Crystal record: Cd3Ga3As3SeS2 (Cm)

Cd3Ga3As3SeS2 was modelled from CdGaSbSe (R3m; itself a constructed crystal) by replacing 66.7% of the Se by S in an ordered pattern, then replacing Sb by As.

Method
The geometry is from r2SCAN (500 eV cutoff) under symmetry constraints. Values from the hybrid HSE06 and PBEsol follow a separate relaxation.

Computing times, on virtual CPUs of a shared AMD EPYC server
Method | k-points | One run
r2SCAN | 5×5×5 | 3.4 min on 2 CPUs
PBEsol | 5×5×5 | 3.1 min on 1 CPU
PBE0 | 2×2×2 | 2.8 min on 1 CPU
HSE06 | 5×5×5 | 4.7 min on 16 CPUs
One run is the wall time to compute the 12-atom cell from scratch, at fixed geometry with those k-points, plus any analysis of its bands, orbitals and charges, which differs between methods. Semilocal runs correct the energies, forces and stresses of PBE0 for a coarse k-mesh, and a single run's time leaves them out.

The formation energy's elemental references include the S8 molecule.

Structure
The crystal is monoclinic (Cm). Its primitive cell in POSCAR format:
Cd3Ga3As3SeS2
1.0
-6.1072 3.5261 0.0003
-0.0002 7.052 -0.0003
-2.0351 -1.175 -6.8059
Ga S Se Cd As
3 2 1 3 3
Direct
0.1695 0.164 0.4917
0.5027 0.4972 0.4917
0.8333 0.8333 0.5003
0.2848 0.0498 0.1483
0.6168 0.3819 0.1483
0.9523 0.7144 0.1418
0.0047 0.008 0.9895
0.3471 0.3196 0.9888
0.6587 0.6619 0.9895
0.1327 0.8695 0.606
0.4643 0.2023 0.6058
0.7971 0.534 0.606

Properties
Property | r2SCAN | HSE06 | PBEsol
Band gap (eV) | 0.88 | 1.22 | 0.40
Formation energy (eV/atom) | −0.609 | −0.598 | −0.452
Volume per atom (Å³) | 24.43 | 24.59 | 24.08
Harmonic-mean electron mass (m_e) | 0.065 | 0.074 | 0.035

In r2SCAN the gap is direct; the valence edge is mainly As p; the conduction edge is mainly Ga s, As s and Cd s. PBE0 typically makes a semiconductor's gap 0.5 eV too wide. The hybrid PBE0 in a DFT program disagrees on the band gap, giving 1.93 eV.

Stability
At 0 K, the machine-learned potential SevenNet-0 finds no imaginary vibration at the zone centre.